Relaxed surfaces of TaMo2Te4 (P-1)

Miller indices refer to the conventional cell with roughly a = 7.2 Å, b = 7.2 Å, c = 7.3 Å, alpha = 92.3°, beta = 92.5°, gamma = 92.4°. A slab's termination, or an adsorbate's site, needn't be the most stable one. Unless it was free, the lattice is the bulk crystal's, which may come from another functional.

A (001) slab (8 Mo, 4 Ta and 16 Te atoms), relaxed in RPBE:
28
Lattice="7.2927 0 0 0.2827 7.1972 0 0 0 27.8786" pbc="T T F"
Te 2.788 1.856 7.429
Te 1.592 5.761 8.122
Ta 3.835 4.225 8.314
Te 6.364 2.901 8.445
Te 5.323 6.452 9.261
Mo 1.7 3.336 9.596
Mo 4.07 1.894 9.939
Mo 2.951 5.557 10.547
Mo 5.348 4.032 10.8
Te 1.678 1.006 11.128
Te 0.652 4.538 11.936
Te 5.419 1.729 12.356
Ta 3.086 3.219 12.369
Te 4.348 5.613 12.956
Te 2.39 2.173 14.923
Ta 3.652 4.567 15.509
Te 1.319 6.058 15.523
Te 6.086 3.249 15.942
Te 5.06 6.781 16.75
Mo 1.39 3.754 17.078
Mo 3.788 2.23 17.331
Mo 2.668 5.892 17.939
Mo 5.039 4.45 18.283
Te 1.415 1.335 18.617
Te 0.374 4.886 19.434
Ta 2.903 3.561 19.565
Te 5.146 2.025 19.757
Te 3.95 5.93 20.449

A (001) slab with C added as an adsorbate (1 C, 8 Mo, 4 Ta and 16 Te atoms), relaxed in RPBE with the first 14 atoms held:
29
Lattice="0.2827 7.1972 0 -7.2927 0 0 0 0 27.8786" pbc="T T F"
Te -4.505 1.856 6.179
Te -5.7 5.761 6.872
Ta -3.458 4.225 7.064
Te -0.928 2.901 7.195
Te -1.97 6.452 8.011
Mo -5.593 3.336 8.346
Mo -3.223 1.894 8.689
Mo -4.342 5.557 9.297
Mo -1.945 4.032 9.55
Te -5.615 1.006 9.878
Te -6.641 4.538 10.686
Te -1.874 1.729 11.106
Ta -4.206 3.219 11.119
Te -2.945 5.613 11.706
Te -4.932 2.156 13.682
Ta -3.619 4.571 14.337
Te -5.955 6.072 14.353
Te -1.262 3.084 14.677
Te -2.142 6.739 15.449
Mo -6.012 3.679 15.855
Mo -3.528 2.095 16.106
C -4.054 4.087 16.36
Mo -4.57 6.048 16.758
Mo -2.125 4.465 17.019
Te -5.959 1.396 17.488
Te -6.859 5.052 18.222
Ta -4.495 3.595 18.361
Te -2.215 2.09 18.585
Te -3.236 5.867 19.251

A (001) slab with O added as an adsorbate (8 Mo, 1 O, 4 Ta and 16 Te atoms), relaxed in RPBE with the first 14 atoms held:
29
Lattice="0.2827 7.1972 0 -7.2927 0 0 0 0 27.8786" pbc="T T F"
Te -4.505 1.856 6.179
Te -5.7 5.761 6.872
Ta -3.458 4.225 7.064
Te -0.928 2.901 7.195
Te -1.97 6.452 8.011
Mo -5.593 3.336 8.346
Mo -3.223 1.894 8.689
Mo -4.342 5.557 9.297
Mo -1.945 4.032 9.55
Te -5.615 1.006 9.878
Te -6.641 4.538 10.686
Te -1.874 1.729 11.106
Ta -4.206 3.219 11.119
Te -2.945 5.613 11.706
Te -4.939 2.111 13.612
Ta -3.723 4.528 14.3
Te -6.066 6.005 14.286
Te -1.293 3.182 14.755
Te -2.352 6.742 15.53
Mo -5.913 3.645 15.795
Mo -3.642 2.218 16.092
Mo -4.735 5.777 16.708
Mo -2.508 4.35 17.008
Te -6.031 1.292 17.313
Te -7.056 4.893 18.075
Te -2.429 2.049 18.561
Ta -4.91 3.248 19.085
Te -3.56 5.693 19.238
O -5.315 2.752 20.7

A (001) slab (8 Mo, 4 Ta and 16 Te atoms), relaxed in RPBE with the first 14 atoms held:
28
Lattice="0.2827 7.1972 0 -7.2927 0 0 0 0 27.8786" pbc="T T F"
Te -4.505 1.856 6.179
Te -5.7 5.761 6.872
Ta -3.458 4.225 7.064
Te -0.928 2.901 7.195
Te -1.97 6.452 8.011
Mo -5.593 3.336 8.346
Mo -3.223 1.894 8.689
Mo -4.342 5.557 9.297
Mo -1.945 4.032 9.55
Te -5.615 1.006 9.878
Te -6.641 4.538 10.686
Te -1.874 1.729 11.106
Ta -4.206 3.219 11.119
Te -2.945 5.613 11.706
Te -4.895 2.165 13.673
Ta -3.634 4.559 14.257
Te -5.968 6.049 14.265
Te -1.201 3.245 14.694
Te -2.231 6.773 15.505
Mo -5.892 3.748 15.826
Mo -3.499 2.224 16.085
Mo -4.629 5.885 16.686
Mo -2.259 4.439 17.034
Te -5.875 1.33 17.366
Te -6.92 4.875 18.183
Ta -4.394 3.559 18.323
Te -2.15 2.023 18.517
Te -3.341 5.929 19.197
